Relaxed surfaces of Zn12Sn5Si7N24 (P1)

Miller indices refer to the conventional cell with roughly a = 8.5 Å, b = 7.6 Å, c = 9.9 Å, alpha = 87.7°, beta = 82.4°, gamma = 118.1°. A slab's termination, or an adsorbate's site, needn't be the most stable one. Unless it was free, the lattice is the bulk crystal's, which may come from another functional.

A (2-10) slab (72 N, 21 Si, 15 Sn and 36 Zn atoms), relaxed in r2SCAN with the first 48 atoms held:
144
Lattice="9.9341 0 0 -1.7318 13.321 0 0 0 26.0498" pbc="T T F"
Zn 3.963 0.678 11.329
Zn 6.684 5.176 11.335
Zn -0.576 9.53 11.319
N 1.262 12.221 11.432
N 5.769 3.337 11.503
N 8.204 7.795 11.477
Sn 3.779 3.834 11.627
Si 6.498 8.29 11.647
Sn -0.709 12.753 11.63
N 2.596 2.155 11.786
N 5.473 6.827 11.812
N 8.09 11.057 11.769
N 8.012 1.869 12.343
Sn 9.21 3.549 12.29
N 0.733 6.374 12.336
Sn 2.009 8.006 12.296
Sn 4.744 12.424 12.29
N 3.528 10.763 12.377
N 5.423 0.783 12.722
N 8.135 5.215 12.731
Si 8.973 6.738 12.678
N 0.93 9.679 12.702
Si 1.848 11.159 12.681
Si 6.356 2.245 12.752
N 6.382 9.296 13.096
N 0.868 0.531 13.342
N 3.685 4.99 13.299
Si 4.615 6.477 13.323
Si 7.285 10.806 13.287
Si 1.826 1.985 13.353
N 0.759 3.336 13.688
N 3.498 7.78 13.687
N 6.217 12.146 13.675
Zn 8.847 0.679 13.8
Zn 1.708 5.145 13.751
Zn 4.477 9.561 13.769
N 8.85 7.535 14.225
N 1.68 11.977 14.235
Zn 4.412 0.45 14.404
N 6.252 2.907 14.402
Zn 7.093 4.793 14.391
Zn -0.108 9.301 14.36
N 3.061 1.938 14.58
N 5.801 6.344 14.583
N 8.482 10.773 14.558
Zn 4.256 3.586 14.731
Zn 6.916 8.039 14.659
Zn -0.293 12.469 14.709
N 2.753 5.277 7.207
Sn 3.37 10.298 7.156
N 9.688 0.833 7.371
Zn 0.713 2.517 7.429
Zn 3.498 7.068 7.434
N 5.396 9.723 7.382
Zn 6.16 11.45 7.466
N -0.43 4.108 7.553
Sn 0.823 5.665 7.584
N 2.278 8.53 7.594
N 5.259 13.171 7.757
Sn 3.531 0.926 7.877
Si 8.113 1.064 7.898
Sn 6.137 5.377 8.195
N 7.706 8.226 8.237
Sn -1.042 9.823 8.215
N 4.966 3.788 8.266
N 0.47 12.744 8.269
N 2.404 2.651 8.416
Si 3.288 4.162 8.44
N 5.158 7.106 8.464
Si 6.036 8.64 8.521
N 7.871 11.534 8.485
Si -1.177 13.059 8.488
N 7.805 2.358 8.947
Si 8.733 3.853 9.093
Si 1.557 8.351 9.132
N 3.389 11.294 9.074
N 0.555 6.885 9.164
Si 4.265 12.784 9.167
N 4.903 0.784 9.492
N 7.675 5.187 9.486
N 0.487 9.686 9.524
Zn 1.451 11.524 9.528
Zn 5.863 2.527 9.577
Zn 8.541 7.044 9.619
N 3.082 4.952 10.037
N 0.311 0.519 10.058
Zn 1.378 2.256 10.163
Zn 4.115 6.756 10.247
N 5.924 9.202 10.23
Zn 6.773 11.075 10.243
N -0.005 3.762 10.359
N 2.76 8.231 10.393
N 5.497 12.643 10.409
Zn 3.929 9.92 10.488
Zn 8.358 0.988 10.597
Zn 1.145 5.465 10.568
Zn -0.252 3.218 15.5
Zn 2.555 7.687 15.512
Zn 5.271 12.19 15.512
N 8.54 1.477 15.631
N 1.593 5.896 15.587
N 4.348 10.347 15.6
Si 6.84 1.965 15.806
Sn -0.365 6.45 15.819
Sn 2.365 10.845 15.812
N 8.43 4.742 15.903
N 1.187 9.14 15.944
N 5.805 0.508 15.969
N 1.065 0.081 16.491
Sn 2.333 1.708 16.531
N 3.842 4.486 16.529
Sn 5.062 6.141 16.525
N 6.595 8.899 16.52
Sn 7.803 10.574 16.528
Si 9.316 0.443 16.904
N 1.24 3.376 16.905
Si 2.165 4.862 16.91
N 4.004 7.824 16.939
Si 4.928 9.31 16.929
N 6.723 12.247 16.921
N 6.732 2.993 17.257
Si 7.627 4.525 17.471
N 2.263 12.043 17.504
Si 4.939 0.223 17.55
Zn 4.804 3.155 17.619
N -0.514 7.549 17.591
Si 0.432 9.049 17.583
Zn 7.467 7.562 17.717
Zn 0.298 12.108 17.683
N 3.848 1.514 17.828
N 6.583 5.853 17.79
N -0.586 10.411 17.792
N 9.234 1.217 18.412
Zn -0.02 2.966 18.407
N 1.982 5.687 18.39
Zn 2.683 7.44 18.414
N 4.779 10.128 18.412
Zn 5.437 11.897 18.423
Zn 7.369 1.549 18.658
N 8.805 4.476 18.711
Zn 0.11 5.907 18.717
N 1.679 9.02 18.748
Zn 2.915 10.444 18.716
N 6.133 0.13 18.77

A (-111) slab (48 N, 14 Si, 10 Sn and 24 Zn atoms), relaxed in r2SCAN with the first 48 atoms held:
96
Lattice="8.288 0 0 -1.5755 12.1424 0 0 0 23.591" pbc="T T F"
N 0.518 4.505 9.628
N 3.792 0.496 9.674
N 5.476 8.6 9.656
Zn 2.511 2.067 9.771
Si 4.964 4.022 9.846
Zn 7.493 6.083 9.807
N 6.082 2.694 9.941
N 2.789 6.759 9.908
Si 1.704 8.122 9.896
Zn 4.211 10.188 9.871
N -0.491 10.814 9.943
Si 8.281 0.019 9.985
N 5.736 5.395 10.647
N 0.801 1.383 10.718
N 3.489 3.615 10.682
Zn 2.094 5.079 10.723
N 0.2 7.683 10.706
N 2.482 9.453 10.729
Zn 5.424 0.992 10.771
Sn -0.388 3.068 10.768
Sn 4.595 7.119 10.766
Zn 7.056 9.165 10.777
Sn 1.329 11.161 10.77
N 5.294 11.672 10.956
Sn 3.729 3.077 12.635
Zn 1.217 0.978 12.693
N 4.899 1.399 12.69
N 7.63 3.617 12.723
Zn 6.231 5.106 12.68
N 1.616 5.41 12.696
Sn 0.479 7.128 12.657
N 4.34 7.671 12.724
Zn 2.96 9.165 12.722
N 6.432 9.658 12.716
Si 5.453 11.161 12.659
N 1.118 11.68 12.732
N 3.851 10.885 13.354
Si 4.208 0.018 13.484
N 1.909 2.699 13.476
Si 0.838 4.072 13.519
N 6.93 6.839 13.483
Si 5.819 8.197 13.509
N 7.826 0.275 13.643
Zn 6.637 1.992 13.57
Zn 3.332 6.106 13.608
Zn -0.01 10.164 13.586
N 4.618 4.546 13.756
N 1.305 8.596 13.833
N 7.67 3.558 7.174
N 1.608 5.485 7.221
N 4.304 7.679 7.181
N 1.01 11.752 7.202
N 4.706 1.618 7.346
Sn 0.435 7.066 7.262
N 6.656 9.457 7.258
Sn 5.518 11.078 7.285
Zn 1.337 1.003 7.447
Zn 6.346 4.889 7.387
Zn 3.066 9.075 7.443
Si 3.759 2.952 7.586
N 2.09 2.823 7.835
Si 4.014 0.108 7.941
Si 0.811 4.084 7.898
Zn 3.372 6.13 7.897
N 6.852 6.73 7.93
Si 5.738 8.109 7.942
N 3.62 10.916 7.937
Zn 6.611 2.114 7.966
Zn 0.1 10.233 7.985
N 4.52 4.378 8.149
N 1.307 8.621 8.244
N 7.864 0.519 8.32
N 3.785 0.485 15.144
N 0.457 4.571 15.174
N 5.452 8.618 15.191
Zn 2.54 2.096 15.411
N 6.046 2.726 15.441
Zn 4.256 10.23 15.429
Si 6.576 12.124 15.414
Si 4.899 4.069 15.468
Zn -0.756 6.182 15.469
N 2.748 6.779 15.499
Si 1.605 8.125 15.535
N -0.54 10.81 15.47
Zn 5.499 0.934 16.016
N 0.762 1.369 16.022
Zn 2.21 4.961 16.012
Zn -1.086 9.011 16.032
Sn -0.38 2.983 16.135
Sn 1.331 11.086 16.126
N 3.477 3.593 16.236
N 5.786 5.426 16.164
Sn 4.628 7.032 16.151
N 2.513 9.498 16.169
N 0.187 7.663 16.319
N 5.186 11.716 16.262

A (113) slab (96 N, 28 Si, 20 Sn and 48 Zn atoms), relaxed in r2SCAN with the first 96 atoms held:
192
Lattice="13.7548 0 0 5.9066 14.4858 0 0 0 23.9872" pbc="T T F"
N 11.22 12.954 9.916
N 7.227 3.306 9.985
N 9.223 8.122 10.014
N 6.077 9.337 10.044
Sn 6.088 0.375 10.149
Zn 13.95 2.834 10.141
Zn 5.051 6.486 10.147
Zn 15.888 7.555 10.149
Zn 6.995 11.211 10.144
N 14.29 12.031 10.091
Zn 17.913 12.423 10.119
Si 14.929 13.65 10.142
Zn 3.064 1.619 10.189
N 10.404 2.416 10.159
Si 11.043 4.051 10.167
Sn 8.054 5.185 10.164
N 12.501 7.048 10.233
Si 12.995 8.747 10.176
Sn 10.025 10.018 10.16
N 17.259 10.512 10.235
N 13.315 0.876 10.258
N 4.095 4.666 10.299
N 8.096 14.278 10.276
N 15.061 5.682 10.415
N 7.957 0.254 10.984
N 12.613 4.218 10.971
N 9.91 5.062 11.007
N 14.529 8.808 10.989
Si 4.597 9.403 11.022
N 11.894 9.843 10.972
Zn 12.515 11.806 11.042
N 16.471 13.613 10.976
Sn 11.464 0.975 11.129
Zn 8.561 2.201 11.109
N 1.924 3.007 11.113
Si 2.547 4.626 11.136
Si 13.42 5.815 11.104
Zn 10.596 6.971 11.053
N 3.88 7.822 11.097
Zn 7.459 8.219 11.071
Sn 15.412 10.651 11.09
N 5.885 12.654 11.085
Zn 9.487 13.082 11.117
Si 6.56 14.26 11.095
Zn 5.524 3.432 11.156
N 4.817 1.529 11.269
N 6.765 6.289 11.296
N 8.752 11.181 11.266
N 4.861 9.921 12.691
N 0.868 0.272 12.761
N 2.864 5.089 12.79
N 13.473 6.303 12.82
Si 4.684 1.017 12.942
Sn 1.695 2.151 12.939
Zn 12.447 3.453 12.923
Zn 9.529 4.522 12.924
Sn 3.667 6.985 12.936
Zn 14.391 8.178 12.92
N 7.931 8.997 12.866
Zn 11.555 9.389 12.894
Si 8.571 10.617 12.917
Sn 5.636 11.827 12.925
N 9.952 13.869 12.934
Zn 13.498 14.286 12.916
N 6.142 4.015 13.008
Si 6.636 5.714 12.952
N 10.901 7.479 13.011
N 12.862 12.328 13.033
Zn 16.367 13.071 12.965
N 11.491 1.633 13.075
N 15.492 11.245 13.051
N 8.702 2.649 13.191
N 6.254 1.185 13.747
N 5.535 6.81 13.748
N 3.551 2.028 13.783
Zn 4.237 3.938 13.829
Zn 14.855 5.186 13.846
N 8.17 5.775 13.765
Si 11.993 6.37 13.798
Zn 6.156 8.773 13.818
N 10.112 10.58 13.751
N 7.505 11.707 13.76
Zn 12.92 0.399 13.932
Si 9.943 1.593 13.911
Si 7.061 2.781 13.88
N 11.276 4.788 13.872
Sn 9.053 7.617 13.866
N 13.281 9.62 13.861
Zn 16.883 10.049 13.893
Si 13.956 11.226 13.87
Sn 11.012 12.428 13.904
Zn 8.109 13.653 13.885
N 15.227 14.46 13.888
N 16.148 8.148 14.042
N 18.12 12.982 14.045
N 14.161 3.256 14.072
N 1 0.59 7.349
N 11.584 1.444 7.333
N 13.525 6.271 7.294
N 15.554 11.048 7.302
N 8.545 2.863 7.439
Sn 12.339 3.264 7.397
Sn 14.31 8.081 7.373
N 12.495 12.477 7.39
Sn 16.262 12.887 7.381
N 9.893 13.583 7.448
Zn 4.598 0.892 7.521
N 5.95 3.989 7.519
N 3.002 5.5 7.458
N 10.425 7.705 7.472
N 5.099 10.061 7.526
Zn 9.384 4.53 7.618
Zn 6.52 5.811 7.577
Zn 11.341 9.337 7.626
Zn 8.465 10.46 7.602
Zn 13.314 14.164 7.6
Si 1.577 2.072 7.737
N 7.67 8.728 7.734
Si 3.606 6.988 7.785
Si 5.552 11.622 7.755
Zn 12.956 0.344 8.149
N 3.205 2.216 8.141
N 14.306 3.343 8.115
N 7.162 11.87 8.143
N 18.246 12.892 8.057
Zn 9.831 1.67 8.213
Si 7.073 2.866 8.243
Zn 14.904 5.26 8.238
Zn 11.772 6.505 8.202
N 5.236 7.277 8.161
N 16.239 8.173 8.157
Zn 16.954 10.023 8.185
Zn 13.771 11.272 8.177
Si 11.013 12.484 8.19
N 6.342 1.25 8.265
Sn 4.126 4.048 8.297
N 8.292 6.053 8.301
Si 8.954 7.678 8.299
Si 6.076 8.863 8.318
N 10.242 10.883 8.264
Sn 8.082 13.693 8.251
N 11.209 4.586 8.479
N 13.161 9.344 8.503
N 15.154 14.227 8.474
N 12.25 6.922 15.464
N 14.159 11.779 15.54
N 10.256 2.082 15.572
N 7.135 3.303 15.59
N 15.318 5.983 15.719
Si 15.934 7.64 15.73
Si 17.969 12.518 15.747
Si 14.02 2.763 15.775
Sn 11.022 3.99 15.807
N 4.576 4.483 15.842
Zn 5.259 6.357 15.767
Sn 13.002 8.842 15.8
N 17.397 10.834 15.783
Zn 7.168 11.226 15.807
Sn 14.968 13.677 15.831
N 13.543 1.03 15.851
Zn 3.249 1.524 15.855
Zn 8.045 5.154 15.938
N 9.14 8.23 15.887
N 6.517 9.328 15.885
N 11.009 13.1 15.938
N 8.288 14.158 15.988
Si 5.563 3.137 16.229
Zn 10.004 10.01 16.225
Si 6.595 14.127 16.228
Zn 11.567 0.829 16.336
Zn 13.454 5.603 16.273
Zn 15.476 10.525 16.29
Zn 6.075 0.319 16.386
Zn 8.429 2 16.444
N 3.757 7.519 16.44
Si 7.527 8.006 16.356
N 5.838 12.673 16.353
Si 9.388 12.864 16.405
N 1.835 2.776 16.474
Zn 10.435 6.802 16.462
N 14.911 8.712 16.54
Zn 12.363 11.682 16.523
N 12.917 3.782 16.559
Sn 2.69 4.532 16.565
Sn 4.629 9.279 16.637
N 16.877 13.516 16.559
N 6.9 6.566 16.736
N 4.906 1.788 16.83
N 8.804 11.417 16.81
N 9.754 5.089 16.867
N 11.782 9.934 16.927
N 7.871 0.277 17

A (101) slab (48 N, 14 Si, 10 Sn and 24 Zn atoms), relaxed in r2SCAN with the first 47 atoms held:
96
Lattice="7.5721 0 0 3.1906 11.353 0 0 0 25.9324" pbc="T T F"
N 6.246 0.029 10.508
Si 8.27 10.089 10.542
Zn 3.794 10.763 10.542
N 1.886 1.022 10.565
Si 1.108 2.585 10.602
Zn 4.156 3.21 10.576
N 5.48 4.748 10.579
Si 4.625 6.259 10.577
Zn 7.796 6.905 10.582
N 5.813 7.55 10.583
N 9.037 8.526 10.563
N 2.224 3.951 10.744
N 7.666 2.671 12.009
N 3.535 6.262 11.973
N 7.296 10.258 11.99
Zn 2.662 8.16 12.146
Zn 3.057 0.668 12.152
Sn 6.223 1.228 12.158
Zn 6.718 4.461 12.159
Si 2.267 5.008 12.161
Sn 5.857 8.797 12.19
N 4.414 2.158 12.311
N 4.023 9.699 12.323
N 8.261 5.819 12.359
N 2.655 3.988 13.573
N 1.869 0.601 13.749
Zn 1.169 2.527 13.732
Si 4.229 3.18 13.712
N 5.493 4.374 13.743
Zn 4.696 6.224 13.726
N 6.637 0.036 13.775
Si 7.906 6.857 13.762
N 6.283 7.539 13.757
N 9.069 8.144 13.76
Zn 8.329 10.024 13.761
Si 3.853 10.697 13.767
N 4.412 2.21 15.178
N 4.083 9.731 15.21
Zn 2.318 5.014 15.319
N 8.06 5.955 15.25
Sn 3.083 0.634 15.379
Zn 6.256 1.199 15.38
Sn 6.681 4.427 15.39
Sn 2.701 8.213 15.393
Zn 5.892 8.741 15.401
N 7.689 2.649 15.527
N 7.289 10.212 15.53
N 6.572 0.066 7.239
N 6.168 7.625 7.234
N 1.833 0.589 7.316
N 2.572 3.862 7.293
N 5.416 4.368 7.309
N 9.004 8.157 7.306
Zn 4.897 6.248 7.449
Zn 8.49 10.038 7.448
Zn 1.318 2.465 7.467
Si 7.696 7.176 7.625
Si 3.716 10.956 7.625
Si 4.104 3.402 7.65
Zn 6.265 1.244 8.829
N 4.449 2.156 8.786
N 8.032 5.933 8.765
N 4.053 9.703 8.759
Sn 3.086 0.61 8.916
Sn 6.664 4.402 8.912
Zn 2.25 5.006 8.905
Sn 2.679 8.169 8.909
Zn 5.843 8.756 8.854
N 7.711 2.676 9.131
N 3.69 6.415 9.098
N 7.269 10.196 9.1
N 3.767 6.469 15.555
N 1.847 0.975 17.008
Si 1.071 2.526 17.007
Zn 4.161 3.198 17.031
N 2.256 3.817 16.989
N 5.466 4.783 17.038
Si 8.214 10.051 17.025
Zn 3.756 10.772 17.035
N 6.194 0.004 17.078
Si 4.679 6.337 17.069
Zn 7.773 6.994 17.128
N 9.072 8.539 17.054
N 5.849 7.679 17.18
Si 5.693 9.076 18.183
N 7.026 10.089 18.284
N 7.619 2.722 18.394
N 3.65 6.464 18.437
Zn 3.161 0.61 18.475
Sn 6.091 1.449 18.537
Zn 6.799 4.534 18.492
Sn 2.143 5.176 18.529
Zn 2.917 8.285 18.467
N 4.223 9.653 18.64
N 4.261 2.154 18.793
N 7.95 5.992 18.878

A (3-11) slab (96 N, 28 Si, 20 Sn and 48 Zn atoms), relaxed in r2SCAN with the first 96 atoms held:
192
Lattice="12.7329 0 0 -0.0011 15.6437 0 0 0 24.0018" pbc="T T F"
N 2.268 11.262 9.916
N 5.523 0.644 9.991
N 5.495 11.057 9.99
N 5.756 5.754 10.086
N 2.298 6.181 10.12
Si 2.317 7.936 10.139
Si 2.308 13.021 10.104
Zn 5.45 13.073 10.148
N 11.753 0.584 10.247
N 2.255 0.907 10.181
Si 2.308 2.648 10.174
Sn 11.867 2.642 10.152
Zn 5.494 2.697 10.18
Zn 8.716 2.703 10.236
Zn 5.495 7.801 10.166
Zn 8.705 7.812 10.222
Sn 11.859 7.87 10.161
Zn 8.752 13.09 10.216
Sn 11.869 13.066 10.151
N 8.946 0.657 10.333
N 11.655 5.812 10.274
N 11.742 11.014 10.287
N 8.887 11.068 10.279
N 8.688 5.73 10.396
N 0.891 3.239 11.021
N 3.728 3.255 10.98
N 3.751 8.444 10.975
N 0.893 8.459 11.019
Zn 3.832 10.471 11.027
N 0.913 13.603 11
N 3.704 13.621 10.964
Zn 3.847 0.03 11.075
Sn 7.14 0.038 11.092
Si 10.224 5.233 11.134
Zn 0.779 5.277 11.127
Zn 3.922 5.286 11.072
Si 7.126 5.257 11.118
N 10.296 8.729 11.133
Zn 0.825 10.489 11.13
Sn 7.104 10.488 11.108
Si 10.294 10.471 11.112
N 10.331 13.945 11.142
Zn 0.759 0.008 11.186
Si 10.369 0.035 11.161
N 10.322 3.498 11.156
N 7.081 3.474 11.309
N 7.076 8.448 11.264
N 7.071 13.63 11.285
N 7.01 6.053 12.693
N 10.238 5.848 12.766
N 10.264 11.079 12.768
N 10.499 0.545 12.863
N 7.04 0.972 12.897
Zn 10.238 2.592 12.942
Sn 3.869 2.661 12.937
Si 7.06 2.726 12.915
Si 7.051 7.812 12.881
Sn 3.879 7.857 12.927
Zn 10.193 7.863 12.924
Sn 3.876 13.077 12.928
Zn 0.714 2.603 12.999
Zn 0.762 7.881 12.993
N 3.762 11.018 13.023
N 6.996 11.342 12.958
Zn 0.724 13.138 13.012
Si 7.05 13.083 12.95
Zn 10.236 13.132 12.956
N 3.665 0.603 13.05
N 3.752 5.805 13.064
N 0.897 5.859 13.055
N 0.954 11.092 13.11
N 0.697 0.521 13.173
N 8.447 8.412 13.74
Zn 8.665 0.077 13.848
N 8.493 3.235 13.751
N 5.635 3.25 13.796
Zn 8.575 5.262 13.803
N 5.655 8.393 13.776
N 5.632 13.674 13.798
N 8.469 13.69 13.756
Si 2.234 0.024 13.91
Si 11.868 0.048 13.894
Zn 5.522 0.068 13.903
N 2.305 3.52 13.91
Si 2.304 5.262 13.888
Zn 5.568 5.28 13.906
Sn 11.846 5.278 13.885
N 2.341 8.736 13.918
Si 2.378 10.47 13.937
Zn 8.589 10.464 13.851
Sn 11.881 10.472 13.868
N 2.33 13.932 13.932
N 11.819 3.239 14.041
Zn 5.501 10.443 13.962
N 11.814 8.421 14.061
N 11.822 13.908 14.085
N 0.798 0.638 7.057
N 0.802 5.96 7.125
N 10.237 0.898 7.231
N 10.208 6.103 7.287
N 10.275 11.273 7.269
Sn 7.13 7.764 7.426
N 1.009 10.899 7.37
N 4.133 0.667 7.5
Zn 0.701 2.46 7.508
Sn 7.139 2.536 7.458
Zn 0.775 7.818 7.526
Zn 0.761 12.757 7.548
Sn 7.117 12.99 7.459
N 7.01 0.571 7.603
N 7.018 5.803 7.552
N 4.185 5.924 7.627
N 6.91 11.03 7.552
Si 10.306 2.454 7.667
Si 10.29 7.666 7.688
N 3.93 10.941 7.659
Si 10.319 12.843 7.657
Zn 3.957 2.547 7.757
Zn 11.882 5.279 7.845
Zn 3.926 7.813 7.783
Zn 3.912 12.863 7.751
Zn 11.875 15.635 7.772
Zn 11.945 10.451 7.94
N 11.715 3.276 8.128
N 11.702 8.47 8.149
N 11.75 13.64 8.1
N 8.895 13.69 8.15
Sn 2.306 0.08 8.224
N 8.882 3.271 8.175
Sn 2.327 5.31 8.22
N 8.862 8.49 8.183
Zn 8.786 10.488 8.238
Si 5.497 0.076 8.296
Zn 8.852 0.057 8.28
N 5.587 3.529 8.283
Zn 8.793 5.273 8.313
N 5.596 8.727 8.309
Si 2.351 10.477 8.306
Si 5.434 10.48 8.317
N 5.527 13.941 8.264
Si 5.578 5.296 8.358
N 2.29 3.248 8.507
N 2.333 8.688 8.538
N 2.296 13.678 8.479
N 11.755 0.87 15.471
N 2.258 0.665 15.551
N 2.293 5.873 15.577
N 2.528 11.056 15.623
Si 11.835 2.652 15.716
N 11.793 11.425 15.71
Zn 2.088 2.638 15.811
Zn 5.505 2.66 15.833
Sn 8.652 2.681 15.764
N 11.768 6.169 15.781
Sn 8.663 7.915 15.77
Si 11.851 7.949 15.806
Sn 8.653 13.121 15.776
Si 11.849 13.201 15.778
N 8.493 0.635 15.875
N 5.628 0.678 15.907
N 5.595 5.876 15.949
N 8.496 5.856 15.864
Zn 2.159 7.909 15.897
Zn 5.436 7.866 15.915
N 8.405 11.08 15.902
Zn 2.161 13.085 15.933
N 5.451 11.036 16.025
Zn 5.432 13.086 15.953
Si 7.051 5.117 16.315
Si 3.898 10.251 16.279
Si 6.966 10.311 16.349
Zn 0.59 15.547 16.346
Si 7.046 15.53 16.303
Zn 0.605 5.082 16.414
Zn 0.687 10.407 16.419
Zn 10.302 15.586 16.385
N 10.401 3.208 16.53
Zn 10.299 5.117 16.482
N 10.386 8.537 16.538
Zn 10.287 10.436 16.466
N 0.437 3.205 16.577
Sn 3.812 4.988 16.625
N 0.478 8.547 16.587
N 3.839 8.673 16.636
N 0.477 13.691 16.628
N 10.383 13.695 16.568
Sn 3.819 15.591 16.647
N 3.807 3.023 16.727
N 7.07 3.526 16.705
N 7.053 8.717 16.702
N 7.057 13.943 16.705
N 3.812 13.646 16.827
